Relaxed structures from a DFT study of interstitial O at the asymmetric 52.2° grain boundary (3 -4 0)/(2 -11 10) (Σ75) in CsCl-type NiAl

They can include metastable forms and reference structures, such as a clean host or a free molecule. Learned potentials proposed many of the starting structures, and made any amorphous part.

The boundary with its guests taken out again (155 Al and 155 Ni atoms), relaxed in r2SCAN:
310
Lattice="8.5913 0 -0.0077 -2.8638 14.3188 -0.0088 1.0346 -5.952 30.1688" pbc="T T T"
Al 0 0 0
Al 2.867 0.006 0.005
Al 2.833 14.288 -0.008
Ni -1.427 12.324 0.129
Ni 1.434 12.298 0.116
Ni 4.302 12.293 0.129
Al -0.01 10.3 0.42
Al 2.884 10.29 0.443
Al 5.734 10.297 0.433
Ni -1.431 8.276 0.844
Ni 1.412 8.285 0.83
Ni 4.313 8.28 0.839
Al -0.014 6.289 1.166
Al 2.847 6.303 1.166
Al 5.737 6.295 1.183
Ni 4.26 4.323 1.538
Ni 1.428 4.293 1.601
Ni 7.176 4.294 1.563
Al -0.012 2.295 1.866
Al 2.881 2.309 1.882
Al 5.728 2.309 1.88
Ni 1.447 0.314 2.068
Ni 4.315 0.296 2.057
Ni 7.155 0.289 2.059
Al 2.872 12.58 2.138
Al 0.003 12.603 2.159
Al 5.759 12.596 2.164
Ni -1.417 10.581 2.405
Ni 1.4 10.584 2.376
Ni 4.342 10.56 2.415
Al -0.021 8.593 2.83
Al 2.834 8.596 2.791
Al 5.762 8.578 2.84
Ni 1.384 6.621 3.146
Ni 4.268 6.61 3.155
Ni 7.181 6.573 3.208
Al 5.673 4.603 3.466
Al 0.031 4.577 3.582
Al 2.805 4.588 3.605
Ni 1.419 2.541 3.883
Ni 4.339 2.636 3.991
Ni 7.168 2.614 3.962
Al -0.018 0.59 4.091
Al 2.925 0.617 4.11
Al 5.752 0.62 4.114
Ni 1.452 12.894 4.13
Ni 4.314 12.86 4.103
Ni -1.371 12.936 4.199
Al 2.847 10.843 4.304
Al 0.012 10.893 4.391
Al 5.818 10.864 4.406
Ni 4.28 8.883 4.758
Ni 1.339 8.85 4.86
Ni -1.336 8.878 4.937
Al 2.809 6.949 5.074
Al 5.697 6.943 5.174
Ni 7.002 4.865 5.338
Al -0.028 6.786 5.258
Ni 4.274 4.898 5.475
Al 2.92 2.774 5.964
Al 0.069 3.019 6.037
Ni 1.384 0.881 6.063
Al 5.818 2.908 6.136
Al 2.942 13.108 6.073
Al 5.702 13.094 6.115
Al 2.993 -1.097 6.229
Ni 7.224 0.862 6.213
Ni 1.528 11.089 6.217
Ni 4.26 11.091 6.158
Ni 4.472 0.904 6.278
Ni -1.302 11.246 6.358
Al 2.856 9.132 6.818
Al 5.638 9.111 6.773
Al 2.145 5.155 6.858
Ni -0.181 5.233 7.23
Ni 3.877 6.928 7.173
Ni 1.235 7.396 7.217
Al 5.78 5.451 7.322
Ni -1.341 7.482 7.296
Al 0.009 9.544 7.364
Ni 1.827 3.13 8.21
Ni 5.588 10.948 8.164
Al 3.132 11.4 8.171
Al 1.338 -1.561 8.325
Ni 7.402 -0.941 8.263
Ni 2.736 0.452 8.275
Al 0.302 1.035 8.279
Ni 0.718 11.99 8.268
Al 5.051 -0.257 8.394
Al 4.219 2.409 8.541
Ni 6.537 1.698 8.582
Al -0.499 3.599 8.879
Al 3.542 5.02 9.068
Ni 5.788 4.19 9.237
Ni 1.188 5.663 9.175
Al -1.207 6.206 9.306
Ni 5.091 6.947 9.328
Al 2.61 7.68 9.259
Ni 0.139 8.233 9.472
Al 6.36 9.006 9.459
Ni 3.918 9.71 9.743
Al 1.412 10.301 9.841
Ni -1.001 11.047 9.983
Ni 5.578 -1.86 10.233
Al 5.158 11.846 10.2
Al 3.222 -1.168 10.278
Ni 0.852 -0.432 10.344
Al 7.064 0.119 10.444
Ni 4.671 0.809 10.518
Al 2.345 1.493 10.461
Ni 0.01 2.059 10.68
Al 6.237 2.645 10.898
Ni 3.887 3.388 10.924
Al 1.503 4.041 10.892
Ni -0.881 4.634 11.12
Al 5.334 5.399 11.226
Ni 2.934 6.041 11.203
Al 0.58 6.69 11.329
Ni 6.786 7.397 11.373
Al 4.399 8.049 11.475
Ni 2.015 8.685 11.521
Al -0.414 9.387 11.669
Ni 5.782 10.084 11.781
Al 3.34 10.751 11.939
Ni 0.921 11.457 12.013
Al 1.397 -2.167 12.135
Ni 7.572 -1.498 12.322
Al 5.197 -0.849 12.384
Ni 2.824 -0.144 12.415
Al 0.456 0.477 12.555
Ni 6.672 1.096 12.718
Al 4.303 1.792 12.75
Ni 1.947 2.461 12.726
Al -0.443 3.077 12.922
Ni 5.772 3.771 13.051
Al 3.377 4.456 13.074
Ni 0.976 5.072 13.135
Al 7.207 5.787 13.252
Ni 4.815 6.458 13.351
Al 2.439 7.107 13.403
Ni 0.049 7.788 13.464
Al 6.255 8.462 13.591
Ni 3.869 9.116 13.705
Al 1.474 9.791 13.776
Ni -0.923 10.491 13.863
Al 5.266 11.138 14.034
Ni 5.726 -2.514 14.167
Al 3.338 -1.815 14.236
Ni 0.946 -1.161 14.358
Al 7.153 -0.51 14.514
Ni 4.772 0.18 14.576
Al 2.39 0.848 14.631
Ni 0.005 1.489 14.747
Al 6.216 2.169 14.872
Ni 3.846 2.852 14.912
Al 1.46 3.484 14.966
Ni 7.663 4.171 15.075
Al 5.275 4.858 15.199
Ni 2.889 5.491 15.253
Al 0.518 6.174 15.293
Ni 6.73 6.854 15.418
Al 4.345 7.495 15.534
Ni 1.963 8.163 15.589
Al -0.418 8.853 15.651
Ni 5.789 9.504 15.807
Al 3.397 10.158 15.929
Ni 1.009 10.856 15.998
Al 1.469 -2.795 16.131
Ni 7.658 -2.148 16.302
Al 5.261 -1.448 16.389
Ni 2.866 -0.773 16.46
Al 0.48 -0.119 16.574
Ni 6.686 0.555 16.701
Al 4.296 1.236 16.762
Ni 1.92 1.885 16.814
Al -0.472 2.556 16.913
Ni 5.759 3.271 17.03
Al 3.358 3.887 17.091
Ni 0.963 4.571 17.114
Al 7.178 5.266 17.243
Ni 4.788 5.882 17.439
Al 2.432 6.551 17.415
Ni 0.063 7.247 17.447
Al 6.279 7.866 17.61
Ni 3.911 8.487 17.75
Al 1.538 9.192 17.781
Ni -0.837 9.841 17.843
Al 5.338 10.51 18.03
Ni 5.813 -3.114 18.152
Al 3.395 -2.409 18.226
Ni 0.953 -1.742 18.384
Al 7.149 -1.044 18.496
Ni 4.72 -0.343 18.644
Al 2.336 0.294 18.69
Ni -0.051 0.946 18.792
Al 6.155 1.653 18.836
Al 1.401 2.943 18.939
Ni 3.801 2.302 18.962
Ni 7.616 3.709 19.045
Ni 2.848 4.955 19.241
Al 5.232 4.302 19.273
Al 0.498 5.698 19.267
Ni 6.725 6.283 19.485
Ni 2.064 7.533 19.647
Al 4.39 6.85 19.704
Al -0.329 8.224 19.721
Ni 5.883 8.775 19.821
Al 3.513 9.511 19.887
Ni 1.157 10.203 19.932
Al 1.577 -3.503 19.965
Ni 7.736 -2.704 20.182
Al 5.323 -1.958 20.324
Ni 2.817 -1.367 20.422
Al 0.375 -0.663 20.706
Ni 6.596 0.11 20.693
Ni 1.644 1.396 20.837
Al 4.125 0.662 20.906
Al 7.941 2.137 20.859
Ni 0.947 4.153 20.928
Ni 5.547 2.68 20.99
Al 3.193 3.323 21.096
Al 7.234 4.744 21.286
Al 2.516 5.934 21.624
Ni 0.198 6.645 21.583
Al 1.684 8.6 21.771
Al 5.397 9.904 21.84
Ni 6.017 -3.647 21.897
Al 6.433 7.308 21.886
Ni 3.999 7.891 21.89
Ni -0.667 9.284 21.902
Al 3.603 -3.057 21.994
Ni 1.147 -2.605 22.001
Ni 4.908 5.213 21.955
Al 6.726 -1.201 22.801
Al 0.955 2.891 22.843
Ni 5.5 0.947 22.948
Ni 8.076 0.861 22.869
Ni 6.916 3.11 22.935
Ni 2.858 1.415 22.992
Al 3.879 -0.789 23.347
Al 4.59 3.188 23.307
Al 1.097 -0.768 23.392
Ni 8.037 -2.903 23.807
Ni 5.207 -2.746 23.948
Ni 2.263 7.439 23.887
Al 3.742 9.44 23.936
Ni 2.475 -2.748 24.007
Al 0.917 5.435 24.029
Ni -0.489 7.481 23.952
Al -1.831 9.567 24.041
Al 6.666 5.324 24.128
Ni 5.351 7.462 24.102
Al 0.929 9.554 24.084
Al 3.815 5.569 24.201
Ni 2.461 3.444 24.69
Ni -0.268 3.478 24.827
Al 6.763 1.557 24.907
Al 1.038 1.4 24.991
Al 3.926 1.394 25.091
Ni 8.07 -0.535 25.228
Ni 5.396 -0.507 25.305
Ni 2.455 -0.54 25.407
Al 6.722 -2.55 25.774
Al 0.917 -2.521 25.759
Al 3.888 -2.5 25.861
Ni 5.283 -4.551 26.035
Ni 8.106 -4.593 25.966
Ni 2.421 -4.517 26.062
Al 0.983 7.723 26.051
Al 3.81 7.726 26.055
Al 6.753 7.753 26.074
Ni -0.433 5.728 26.203
Ni 2.396 5.706 26.174
Ni 5.316 5.802 26.282
Al 3.93 3.755 26.56
Al 6.704 3.766 26.583
Al 1.062 3.74 26.699
Ni 2.466 1.733 27.01
Ni 5.351 1.722 27.019
Ni -0.446 1.77 26.957
Al 0.972 -0.235 27.325
Al 6.756 -0.25 27.335
Al 3.901 -0.253 27.374
Ni 2.393 -2.217 27.75
Ni 5.335 -2.241 27.789
Ni 8.152 -2.238 27.76
Al 0.976 -4.253 28.001
Al 6.732 -4.261 28.006
Al 3.862 -4.237 28.027
Ni 2.42 8.047 28.108
Ni 5.288 8.029 28.097
Ni -0.42 8.054 28.106
Al 1.007 6.033 28.284
Al 3.854 6.034 28.283
Al 6.747 6.047 28.299
Ni -0.441 4.048 28.602
Ni 2.475 4.02 28.627
Ni 5.307 4.05 28.564
Al 0.998 2.048 28.982
Al 3.888 2.04 28.999
Al 6.749 2.054 28.999
Ni 2.422 0.063 29.326
Ni 5.323 0.058 29.335
Ni 8.166 0.067 29.321
Al 1.001 -1.955 29.732
Al 6.745 -1.957 29.744
Al 3.851 -1.948 29.722
Ni 2.433 -3.95 30.036
Ni 5.301 -3.955 30.049
Ni 8.162 -3.982 30.036
